Relaxed structures from a DFT study of interstitial N at the 1/2⟨110⟩ 60° dislocation in Cu (Fm-3m)

They can include metastable forms and reference structures, such as a clean host or a free molecule. Learned potentials proposed many of the starting structures, and made any amorphous part.

The defect in the dipole's cell (Cu630N), relaxed in PBEsol with the first 414 atoms held:
631
Lattice="38.3183 0 -0.6299 1.134 24.7042 0.6525 0 0 7.559" pbc="T T T"
Cu 37.302 9.267 -0.253
Cu 34.447 11.239 -0.177
Cu 31.819 0.883 -0.057
Cu 28.772 2.868 -0.083
Cu 25.798 4.902 -0.086
Cu 22.924 6.986 -0.073
Cu 27.272 6.958 -0.053
Cu 31.613 7.018 -0.056
Cu 18.603 7.118 -0.092
Cu 35.933 7.139 -0.117
Cu 33.022 9.123 -0.106
Cu 30.176 11.139 -0.064
Cu 31.607 13.244 -0.091
Cu 36.321 1.027 0.007
Cu 33.232 2.956 -0.027
Cu 37.722 3.107 0.033
Cu 30.205 4.933 -0.049
Cu 34.618 5.036 -0.019
Cu 24.434 9.028 -0.037
Cu 28.729 9.04 -0.048
Cu 20.152 9.137 -0.045
Cu 25.911 11.092 -0.016
Cu 27.36 13.18 -0.005
Cu 30.151 17.4 0.036
Cu 1.882 7.311 0.271
Cu 33.239 19.514 0.436
Cu 31.522 23.528 0.525
Cu 34.638 21.572 0.59
Cu 36.044 23.65 0.636
Cu 2.519 1.179 0.718
Cu 0.779 5.183 0.729
Cu 37.773 19.651 0.664
Cu 39.147 21.733 0.676
Cu 3.948 3.23 0.837
Cu 36.519 17.538 0.844
Cu 7.054 1.239 0.867
Cu 38.01 13.446 0.908
Cu 8.514 3.272 1.002
Cu 5.376 5.264 1.049
Cu 36.582 11.314 0.997
Cu 35.155 15.408 1.004
Cu 26.544 2.857 1.143
Cu 14.624 5.216 1.125
Cu 9.965 5.306 1.124
Cu 38.073 7.225 1.056
Cu 35.164 9.186 1.094
Cu 33.741 13.292 1.095
Cu 29.57 0.842 1.157
Cu 34.068 0.947 1.237
Cu 31.001 2.902 1.207
Cu 23.59 4.921 1.154
Cu 28.002 4.907 1.194
Cu 32.408 4.977 1.225
Cu 20.756 7.04 1.176
Cu 25.098 6.959 1.198
Cu 29.444 6.98 1.209
Cu 33.777 7.071 1.185
Cu 16.478 7.215 1.163
Cu 8.213 7.37 1.197
Cu 12.332 7.409 1.169
Cu 26.582 9.021 1.222
Cu 22.288 9.067 1.22
Cu 30.876 9.075 1.191
Cu 18.027 9.23 1.212
Cu 13.807 9.441 1.219
Cu 9.595 9.493 1.25
Cu 28.043 11.108 1.226
Cu 32.311 11.181 1.15
Cu 29.481 13.21 1.22
Cu 30.89 15.311 1.211
Cu 32.265 17.403 1.168
Cu 35.471 3.026 1.258
Cu 36.843 5.107 1.274
Cu 5.38 9.435 1.33
Cu 6.79 11.538 1.327
Cu 15.279 11.455 1.26
Cu 11.032 11.574 1.276
Cu 8.23 13.638 1.325
Cu 12.496 13.624 1.302
Cu 9.696 15.72 1.333
Cu 6.839 17.767 1.347
Cu 3.883 19.775 1.335
Cu 2.234 23.81 1.326
Cu 4.005 7.338 1.35
Cu 2.533 11.462 1.442
Cu 3.964 13.57 1.393
Cu 1.111 15.571 1.445
Cu 5.401 15.675 1.358
Cu 2.503 17.683 1.365
Cu 8.288 19.837 1.367
Cu 5.296 21.849 1.355
Cu 9.753 21.882 1.421
Cu 6.732 23.905 1.412
Cu 1.119 9.351 1.524
Cu 30.935 19.482 1.532
Cu 32.362 21.517 1.75
Cu 0.26 1.11 1.93
Cu 35.528 19.575 1.856
Cu 36.899 21.653 1.904
Cu 33.785 23.576 1.852
Cu 38.3 23.733 1.927
Cu 1.669 3.186 1.986
Cu 38.663 17.619 2.031
Cu 4.785 1.219 2.052
Cu 9.318 1.248 2.18
Cu 6.231 3.251 2.2
Cu 3.078 5.236 2.17
Cu 38.716 11.397 2.162
Cu 37.29 15.494 2.156
Cu 34.39 17.446 2.242
Cu 10.794 3.279 2.294
Cu 37.302 9.267 2.267
Cu 34.447 11.239 2.343
Cu 35.876 13.363 2.262
Cu 28.772 2.868 2.437
Cu 25.798 4.902 2.434
Cu 7.662 5.286 2.365
Cu 12.299 5.29 2.387
Cu 22.924 6.986 2.447
Cu 18.603 7.118 2.427
Cu 35.933 7.139 2.403
Cu 14.389 7.326 2.424
Cu 10.282 7.41 2.438
Cu 33.022 9.123 2.414
Cu 31.607 13.244 2.429
Cu 33.018 15.344 2.383
Cu 31.819 0.883 2.463
Cu 36.321 1.027 2.526
Cu 33.232 2.956 2.492
Cu 30.205 4.933 2.47
Cu 34.618 5.036 2.501
Cu 27.272 6.958 2.466
Cu 31.613 7.018 2.463
Cu 6.117 7.343 2.503
Cu 24.434 9.028 2.483
Cu 28.729 9.04 2.472
Cu 20.152 9.137 2.475
Cu 15.915 9.339 2.473
Cu 7.49 9.461 2.54
Cu 11.7 9.499 2.49
Cu 25.911 11.092 2.504
Cu 30.176 11.139 2.456
Cu 13.156 11.537 2.525
Cu 27.36 13.18 2.514
Cu 37.722 3.107 2.552
Cu 4.665 11.505 2.634
Cu 8.911 11.566 2.556
Cu 6.098 13.609 2.611
Cu 10.362 13.648 2.569
Cu 7.548 15.706 2.6
Cu 30.151 17.4 2.555
Cu 4.669 17.732 2.61
Cu 9.011 17.784 2.611
Cu 1.675 19.72 2.579
Cu 6.086 19.815 2.609
Cu 3.066 21.799 2.589
Cu 7.524 21.876 2.647
Cu 4.482 23.87 2.623
Cu 3.256 9.406 2.669
Cu 1.828 13.517 2.715
Cu 3.254 15.63 2.651
Cu 8.982 23.918 2.724
Cu 1.882 7.311 2.79
Cu 33.239 19.514 2.956
Cu 31.522 23.528 3.045
Cu 34.638 21.572 3.11
Cu 2.519 1.179 3.238
Cu 0.779 5.183 3.249
Cu 37.773 19.651 3.183
Cu 39.147 21.733 3.195
Cu 36.044 23.65 3.156
Cu 7.054 1.239 3.387
Cu 3.948 3.23 3.357
Cu 38.01 13.446 3.427
Cu 36.519 17.538 3.364
Cu 8.514 3.272 3.521
Cu 36.582 11.314 3.517
Cu 35.155 15.408 3.524
Cu 14.624 5.216 3.644
Cu 5.376 5.264 3.569
Cu 9.965 5.306 3.644
Cu 38.073 7.225 3.576
Cu 35.164 9.186 3.614
Cu 33.741 13.292 3.615
Cu 29.57 0.842 3.676
Cu 26.544 2.857 3.662
Cu 31.001 2.902 3.727
Cu 23.59 4.921 3.674
Cu 28.002 4.907 3.713
Cu 32.408 4.977 3.744
Cu 20.756 7.04 3.696
Cu 25.098 6.959 3.718
Cu 29.444 6.98 3.729
Cu 33.777 7.071 3.705
Cu 16.478 7.215 3.683
Cu 8.213 7.37 3.717
Cu 12.332 7.409 3.689
Cu 26.582 9.021 3.741
Cu 22.288 9.067 3.739
Cu 30.876 9.075 3.711
Cu 18.027 9.23 3.732
Cu 13.807 9.441 3.739
Cu 28.043 11.108 3.746
Cu 32.311 11.181 3.669
Cu 29.481 13.21 3.74
Cu 30.89 15.311 3.731
Cu 32.265 17.403 3.688
Cu 34.068 0.947 3.757
Cu 35.471 3.026 3.777
Cu 36.843 5.107 3.793
Cu 5.38 9.435 3.849
Cu 9.595 9.493 3.769
Cu 6.79 11.538 3.847
Cu 15.279 11.455 3.779
Cu 11.032 11.574 3.796
Cu 8.23 13.638 3.844
Cu 12.496 13.624 3.822
Cu 2.234 23.81 3.846
Cu 4.005 7.338 3.87
Cu 3.964 13.57 3.913
Cu 5.401 15.675 3.878
Cu 9.696 15.72 3.853
Cu 2.503 17.683 3.885
Cu 6.839 17.767 3.866
Cu 3.883 19.775 3.854
Cu 8.288 19.837 3.887
Cu 5.296 21.849 3.875
Cu 9.753 21.882 3.941
Cu 6.732 23.905 3.932
Cu 1.119 9.351 4.043
Cu 2.533 11.462 3.961
Cu 1.111 15.571 3.965
Cu 30.935 19.482 4.052
Cu 32.362 21.517 4.27
Cu 0.26 1.11 4.449
Cu 35.528 19.575 4.376
Cu 36.899 21.653 4.424
Cu 33.785 23.576 4.372
Cu 38.3 23.733 4.447
Cu 1.669 3.186 4.505
Cu 38.663 17.619 4.55
Cu 4.785 1.219 4.571
Cu 9.318 1.248 4.7
Cu 6.231 3.251 4.719
Cu 3.078 5.236 4.69
Cu 38.716 11.397 4.681
Cu 37.29 15.494 4.676
Cu 10.794 3.279 4.814
Cu 37.302 9.267 4.786
Cu 35.876 13.363 4.781
Cu 34.39 17.446 4.762
Cu 7.662 5.286 4.885
Cu 12.299 5.29 4.907
Cu 18.603 7.118 4.947
Cu 35.933 7.139 4.922
Cu 14.389 7.326 4.943
Cu 33.022 9.123 4.934
Cu 34.447 11.239 4.862
Cu 31.607 13.244 4.948
Cu 33.018 15.344 4.902
Cu 31.819 0.883 4.982
Cu 36.321 1.027 5.046
Cu 28.772 2.868 4.956
Cu 33.232 2.956 5.012
Cu 25.798 4.902 4.953
Cu 30.205 4.933 4.99
Cu 34.618 5.036 5.02
Cu 22.924 6.986 4.966
Cu 27.272 6.958 4.986
Cu 31.613 7.018 4.983
Cu 6.117 7.343 5.022
Cu 10.282 7.41 4.958
Cu 24.434 9.028 5.003
Cu 28.729 9.04 4.992
Cu 20.152 9.137 4.994
Cu 15.915 9.339 4.992
Cu 11.7 9.499 5.01
Cu 25.911 11.092 5.023
Cu 30.176 11.139 4.975
Cu 13.156 11.537 5.045
Cu 27.36 13.18 5.034
Cu 37.722 3.107 5.072
Cu 7.49 9.461 5.06
Cu 8.911 11.566 5.076
Cu 6.098 13.609 5.131
Cu 10.362 13.648 5.089
Cu 7.548 15.706 5.12
Cu 30.151 17.4 5.075
Cu 4.669 17.732 5.129
Cu 9.011 17.784 5.13
Cu 1.675 19.72 5.099
Cu 6.086 19.815 5.129
Cu 3.066 21.799 5.109
Cu 4.482 23.87 5.142
Cu 3.256 9.406 5.188
Cu 4.665 11.505 5.153
Cu 1.828 13.517 5.234
Cu 3.254 15.63 5.17
Cu 7.524 21.876 5.167
Cu 8.982 23.918 5.244
Cu 1.882 7.311 5.31
Cu 33.239 19.514 5.476
Cu 34.638 21.571 5.63
Cu 31.522 23.528 5.564
Cu 37.773 19.651 5.703
Cu 39.147 21.733 5.715
Cu 36.044 23.65 5.675
Cu 2.519 1.179 5.758
Cu 0.779 5.183 5.768
Cu 7.054 1.239 5.907
Cu 3.948 3.23 5.877
Cu 38.01 13.446 5.947
Cu 36.519 17.538 5.883
Cu 8.514 3.272 6.041
Cu 36.582 11.314 6.036
Cu 35.155 15.408 6.043
Cu 5.376 5.264 6.088
Cu 38.073 7.225 6.096
Cu 35.164 9.186 6.133
Cu 33.741 13.292 6.134
Cu 29.57 0.842 6.196
Cu 26.544 2.857 6.182
Cu 31.001 2.902 6.247
Cu 23.59 4.921 6.194
Cu 28.002 4.907 6.233
Cu 14.624 5.216 6.164
Cu 9.965 5.306 6.164
Cu 20.756 7.04 6.215
Cu 25.098 6.959 6.237
Cu 29.444 6.98 6.249
Cu 33.777 7.071 6.224
Cu 16.478 7.215 6.202
Cu 8.213 7.37 6.236
Cu 12.332 7.409 6.209
Cu 30.876 9.075 6.231
Cu 32.311 11.181 6.189
Cu 32.265 17.403 6.207
Cu 34.068 0.947 6.277
Cu 35.471 3.026 6.297
Cu 32.408 4.977 6.264
Cu 36.843 5.107 6.313
Cu 26.582 9.021 6.261
Cu 22.288 9.067 6.259
Cu 18.027 9.23 6.251
Cu 13.807 9.441 6.258
Cu 9.595 9.493 6.289
Cu 28.043 11.108 6.265
Cu 15.279 11.455 6.299
Cu 11.032 11.574 6.316
Cu 29.481 13.21 6.259
Cu 12.496 13.624 6.342
Cu 30.89 15.311 6.251
Cu 4.005 7.338 6.389
Cu 5.38 9.435 6.369
Cu 6.79 11.538 6.367
Cu 3.964 13.57 6.433
Cu 8.23 13.638 6.364
Cu 5.401 15.675 6.397
Cu 9.696 15.72 6.373
Cu 2.503 17.683 6.404
Cu 6.839 17.767 6.386
Cu 3.883 19.775 6.374
Cu 8.288 19.837 6.406
Cu 5.296 21.849 6.395
Cu 2.234 23.81 6.365
Cu 2.533 11.462 6.481
Cu 1.111 15.571 6.484
Cu 9.753 21.882 6.461
Cu 6.732 23.905 6.452
Cu 1.119 9.351 6.563
Cu 30.935 19.482 6.572
Cu 32.362 21.517 6.789
Cu 35.528 19.575 6.895
Cu 36.899 21.653 6.944
Cu 33.785 23.576 6.892
Cu 0.26 1.11 6.969
Cu 1.669 3.186 7.025
Cu 38.3 23.733 6.966
Cu 4.785 1.219 7.091
Cu 38.663 17.619 7.07
Cu 9.318 1.248 7.22
Cu 6.231 3.251 7.239
Cu 3.078 5.236 7.209
Cu 38.716 11.397 7.201
Cu 37.29 15.494 7.196
Cu 10.794 3.279 7.334
Cu 35.876 13.363 7.301
Cu 34.39 17.446 7.281
Cu 7.662 5.286 7.405
Cu 12.299 5.29 7.426
Cu 33.018 15.344 7.422
Cu 6.117 7.343 7.542
Cu 14.389 7.326 7.463
Cu 10.282 7.41 7.478
Cu 15.915 9.339 7.512
Cu 11.7 9.499 7.53
Cu 7.49 9.461 7.58
Cu 13.156 11.537 7.565
Cu 8.911 11.566 7.595
Cu 10.362 13.648 7.61
Cu 7.548 15.706 7.64
Cu 4.669 17.732 7.649
Cu 1.675 19.72 7.619
Cu 6.086 19.815 7.648
Cu 3.066 21.799 7.628
Cu 3.256 9.406 7.708
Cu 4.665 11.505 7.673
Cu 6.098 13.609 7.651
Cu 3.254 15.63 7.69
Cu 9.011 17.784 7.651
Cu 7.524 21.876 7.688
Cu 4.482 23.87 7.662
Cu 1.828 13.517 7.754
Cu 8.982 23.918 7.763
Cu 18.34 0.992 -0.26
Cu 27.328 0.83 -0.153
Cu 22.845 0.864 -0.222
Cu 19.852 2.971 -0.179
Cu 24.32 2.875 -0.144
Cu 21.376 4.968 -0.119
Cu 16.904 5.122 -0.135
Cu 21.65 11.152 -0.004
Cu 23.119 13.186 0.029
Cu 28.775 15.288 0.006
Cu 20.343 15.333 0.082
Cu 24.56 15.256 0.058
Cu 21.823 17.345 0.134
Cu 25.951 17.352 0.112
Cu 24.128 19.455 0.174
Cu 28.67 19.459 0.205
Cu 19.324 19.5 0.256
Cu 25.567 21.479 0.276
Cu 21.048 21.6 0.302
Cu 22.511 23.567 0.345
Cu 30.092 21.497 0.379
Cu 27.01 23.506 0.396
Cu 20.592 0.909 1.02
Cu 16.082 1.09 0.986
Cu 11.574 1.233 0.953
Cu 25.08 0.83 1.067
Cu 22.088 2.909 1.095
Cu 17.602 3.06 1.068
Cu 13.07 3.243 1.051
Cu 19.149 5.035 1.13
Cu 23.781 11.106 1.253
Cu 19.52 11.235 1.256
Cu 20.993 13.241 1.295
Cu 25.24 13.173 1.275
Cu 16.746 13.459 1.3
Cu 22.456 15.259 1.336
Cu 26.667 15.261 1.3
Cu 18.227 15.456 1.347
Cu 13.977 15.658 1.337
Cu 23.886 17.337 1.383
Cu 19.758 17.431 1.407
Cu 28.041 17.378 1.352
Cu 15.5 17.681 1.384
Cu 11.179 17.778 1.361
Cu 26.401 19.443 1.438
Cu 21.775 19.466 1.443
Cu 17.115 19.68 1.441
Cu 12.694 19.813 1.406
Cu 23.288 21.486 1.514
Cu 18.689 21.657 1.518
Cu 14.205 21.826 1.472
Cu 11.225 23.915 1.505
Cu 27.825 21.48 1.572
Cu 24.75 23.51 1.623
Cu 20.224 23.631 1.579
Cu 15.708 23.82 1.552
Cu 29.264 23.511 1.709
Cu 13.824 1.181 2.233
Cu 22.83 0.846 2.296
Cu 18.339 0.998 2.257
Cu 19.849 2.975 2.339
Cu 15.342 3.158 2.321
Cu 27.325 0.827 2.366
Cu 24.314 2.868 2.375
Cu 21.375 4.967 2.399
Cu 16.905 5.12 2.385
Cu 21.649 11.153 2.516
Cu 17.397 11.343 2.517
Cu 23.12 13.181 2.549
Cu 28.775 15.287 2.526
Cu 18.868 13.339 2.558
Cu 14.624 13.562 2.559
Cu 24.561 15.249 2.581
Cu 20.344 15.329 2.604
Cu 16.109 15.58 2.601
Cu 11.838 15.705 2.593
Cu 21.833 17.347 2.649
Cu 25.951 17.352 2.635
Cu 17.646 17.589 2.65
Cu 13.343 17.744 2.632
Cu 10.491 19.837 2.648
Cu 24.101 19.445 2.684
Cu 28.669 19.458 2.723
Cu 19.417 19.565 2.698
Cu 14.901 19.762 2.683
Cu 20.992 21.544 2.747
Cu 16.44 21.754 2.747
Cu 11.977 21.868 2.711
Cu 25.558 21.471 2.792
Cu 17.963 23.73 2.823
Cu 13.463 23.885 2.793
Cu 30.09 21.496 2.898
Cu 22.484 23.539 2.862
Cu 27.009 23.501 2.914
Cu 20.589 0.914 3.534
Cu 16.082 1.091 3.506
Cu 11.573 1.233 3.473
Cu 25.081 0.83 3.585
Cu 22.086 2.91 3.613
Cu 17.603 3.059 3.589
Cu 13.07 3.243 3.572
Cu 19.15 5.037 3.65
Cu 23.781 11.105 3.773
Cu 19.52 11.236 3.776
Cu 20.994 13.239 3.817
Cu 25.24 13.172 3.796
Cu 16.746 13.461 3.818
Cu 26.667 15.261 3.819
Cu 22.457 15.259 3.853
Cu 18.227 15.461 3.86
Cu 13.978 15.658 3.856
Cu 23.886 17.336 3.905
Cu 19.758 17.442 3.904
Cu 28.041 17.378 3.872
Cu 15.504 17.683 3.9
Cu 11.18 17.778 3.881
Cu 21.784 19.467 3.917
Cu 17.128 19.683 3.944
Cu 12.695 19.814 3.928
Cu 26.403 19.442 3.955
Cu 23.302 21.486 4.022
Cu 18.696 21.662 3.995
Cu 14.205 21.827 3.991
Cu 11.225 23.915 4.026
Cu 27.827 21.48 4.091
Cu 24.756 23.511 4.137
Cu 20.222 23.643 4.086
Cu 15.708 23.82 4.069
Cu 29.266 23.511 4.229
Cu 22.845 0.867 4.815
Cu 18.338 0.996 4.78
Cu 13.827 1.178 4.752
Cu 15.342 3.159 4.84
Cu 27.329 0.83 4.885
Cu 24.32 2.876 4.895
Cu 19.851 2.974 4.859
Cu 21.375 4.967 4.919
Cu 16.904 5.122 4.905
Cu 21.65 11.152 5.035
Cu 17.396 11.344 5.036
Cu 28.775 15.288 5.045
Cu 23.119 13.185 5.069
Cu 18.867 13.345 5.077
Cu 14.623 13.559 5.079
Cu 20.342 15.336 5.121
Cu 24.56 15.253 5.104
Cu 16.107 15.576 5.119
Cu 11.839 15.705 5.113
Cu 19.352 19.512 5.145
Cu 21.824 17.344 5.163
Cu 25.951 17.351 5.158
Cu 17.643 17.583 5.164
Cu 13.347 17.744 5.151
Cu 24.135 19.453 5.196
Cu 28.671 19.459 5.243
Cu 10.489 19.837 5.167
Cu 14.904 19.762 5.2
Cu 21.07 21.608 5.187
Cu 11.976 21.868 5.229
Cu 25.574 21.479 5.312
Cu 16.441 21.754 5.264
Cu 17.961 23.729 5.343
Cu 13.467 23.883 5.312
Cu 30.092 21.497 5.418
Cu 27.014 23.507 5.433
Cu 22.514 23.576 5.372
Cu 16.082 1.093 6.026
Cu 11.573 1.233 5.992
Cu 25.089 0.836 6.106
Cu 20.598 0.915 6.056
Cu 22.088 2.912 6.134
Cu 17.603 3.06 6.109
Cu 13.071 3.242 6.091
Cu 19.15 5.034 6.17
Cu 23.781 11.107 6.292
Cu 19.52 11.238 6.295
Cu 20.994 13.24 6.335
Cu 25.241 13.172 6.315
Cu 16.746 13.46 6.338
Cu 26.669 15.26 6.339
Cu 22.454 15.263 6.374
Cu 18.223 15.459 6.383
Cu 13.977 15.657 6.376
Cu 19.749 17.426 6.435
Cu 23.871 17.359 6.424
Cu 28.043 17.378 6.391
Cu 15.504 17.677 6.422
Cu 11.181 17.778 6.4
Cu 12.693 19.813 6.446
Cu 26.41 19.446 6.477
Cu 21.921 19.46 6.453
Cu 17.099 19.67 6.47
N 20.262 20.501 6.505
Cu 23.339 21.521 6.55
Cu 18.662 21.671 6.539
Cu 14.202 21.824 6.51
Cu 11.227 23.914 6.545
Cu 27.83 21.483 6.612
Cu 20.234 23.649 6.613
Cu 15.707 23.82 6.591
Cu 24.766 23.529 6.659
Cu 29.265 23.512 6.749
Cu 13.827 1.179 7.272
Cu 15.342 3.158 7.361
Cu 17.397 11.344 7.556
Cu 18.867 13.343 7.597
Cu 14.623 13.558 7.599
Cu 16.107 15.573 7.643
Cu 11.838 15.705 7.633
Cu 17.64 17.575 7.697
Cu 13.345 17.744 7.671
Cu 10.489 19.837 7.687
Cu 14.9 19.761 7.721
Cu 16.438 21.753 7.786
Cu 11.976 21.868 7.75
Cu 13.466 23.882 7.832
Cu 17.962 23.727 7.863
